Relaxed structures: Fm-3m Al(111) on Pm-3n Nb3Te(111)

7 cells of Al(111) on 1 of Nb3Te(111), with [3-1-2] along [10-1]; the film is strained by −0.2% and −0.2% in the plane and +0.3% along its normal. The learned potential PET-MAD placed the film on the substrate, for up to three pairs of terminations. DFT then relaxed up to 6 Å on each side of the interface, with the rest of the substrate held and the rest of the film rigid, and the same atoms of each slab alone.

The strained slab of Fm-3m Al(111) alone (Al42), relaxed in r2SCAN+rVV10:
42
Lattice="7.4296 0 0 -3.7148 6.4342 0 0 0 25.6" pbc="T T F"
Al 4.222 0.628 6.992
Al -0.555 1.547 6.992
Al 2.099 2.466 6.992
Al 4.752 3.385 6.992
Al -0.024 4.305 6.992
Al 2.63 5.224 6.992
Al -2.147 6.143 6.992
Al -0.005 0.013 9.326
Al 2.648 0.932 9.326
Al 5.301 1.851 9.326
Al 0.525 2.771 9.326
Al 3.179 3.69 9.326
Al -1.597 4.609 9.326
Al 1.056 5.528 9.326
Al 5.834 0.316 11.648
Al 1.058 1.236 11.648
Al 3.711 2.155 11.648
Al -1.065 3.074 11.648
Al 1.589 3.993 11.648
Al 4.242 4.912 11.648
Al -0.534 5.831 11.648
Al 4.242 0.623 13.951
Al -0.534 1.542 13.951
Al 2.119 2.461 13.951
Al 4.773 3.38 13.951
Al -0.004 4.299 13.951
Al 2.65 5.219 13.951
Al -2.126 6.138 13.951
Al 0.003 0.011 16.251
Al 2.656 0.93 16.251
Al 5.309 1.849 16.251
Al 0.533 2.769 16.251
Al 3.187 3.688 16.251
Al -1.59 4.607 16.251
Al 1.064 5.526 16.251
Al 5.845 0.313 18.572
Al 1.069 1.232 18.572
Al 3.722 2.151 18.572
Al -1.054 3.071 18.572
Al 1.599 3.99 18.572
Al 4.253 4.909 18.572
Al -0.523 5.828 18.572

The interface (Al42Nb24Te8), relaxed in r2SCAN+rVV10:
74
Lattice="7.4296 0 0 -3.7148 6.4342 0 0 0 38.4" pbc="T T F"
Nb 1.65 0.123 6.996
Nb 6.496 1.373 7.001
Nb 2.998 4.949 6.992
Te 3.713 2.149 7.422
Nb 0.85 2.609 8.363
Nb -1.884 4.398 8.362
Nb 1.038 5.87 8.358
Te 0.002 0.001 9.285
Nb 2.796 0.55 9.811
Nb 5.56 2.145 9.811
Nb 2.793 3.742 9.814
Te 0 4.292 10.612
Nb 5.551 0.007 11.383
Nb 0.946 1.627 11.383
Nb 4.649 4.804 11.384
Te 3.715 2.145 12.126
Nb -0.922 2.693 12.894
Nb 1.848 4.292 12.894
Nb -0.924 5.888 12.896
Te 0.001 0.005 13.658
Nb 4.649 0.547 14.409
Nb 1.873 2.141 14.408
Nb 4.632 3.752 14.408
Te 0 4.29 15.184
Nb -0.895 1.695 15.868
Nb 2.706 4.817 15.866
Nb -1.803 6.369 15.864
Te 3.716 2.142 16.686
Nb 1.03 2.763 17.545
Nb -1.847 4.174 17.548
Nb 0.814 5.935 17.552
Te 0.002 0.013 17.859
Al 3.13 0.632 19.739
Al 5.34 2.411 19.747
Al 2.699 3.445 19.722
Al 0.003 4.299 19.736
Al 0.608 1.645 20.09
Al -2.601 5.122 20.091
Al 2.008 6.156 20.093
Al 3.71 2.166 22.115
Al 1.605 0.338 22.231
Al 6.357 1.252 22.226
Al 1.101 3.134 22.231
Al -1.566 3.947 22.235
Al 3.184 4.909 22.227
Al 0.473 5.847 22.234
Al 0.004 0.023 24.545
Al 4.781 0.942 24.545
Al 2.127 1.861 24.545
Al -0.526 2.78 24.545
Al 4.25 3.699 24.545
Al 1.596 4.619 24.545
Al -1.057 5.538 24.545
Al 3.189 0.635 26.848
Al 0.535 1.555 26.848
Al 5.311 2.474 26.848
Al 2.658 3.393 26.848
Al 0.004 4.312 26.848
Al -2.649 5.231 26.848
Al 2.127 6.151 26.848
Al 1.595 0.335 29.148
Al 6.371 1.254 29.148
Al 3.717 2.173 29.148
Al 1.064 3.092 29.148
Al -1.59 4.012 29.148
Al 3.187 4.931 29.148
Al 0.533 5.85 29.148
Al -0.004 0.031 31.469
Al 4.772 0.95 31.469
Al 2.119 1.869 31.469
Al -0.535 2.788 31.469
Al 4.242 3.707 31.469
Al 1.588 4.626 31.469
Al -1.065 5.546 31.469
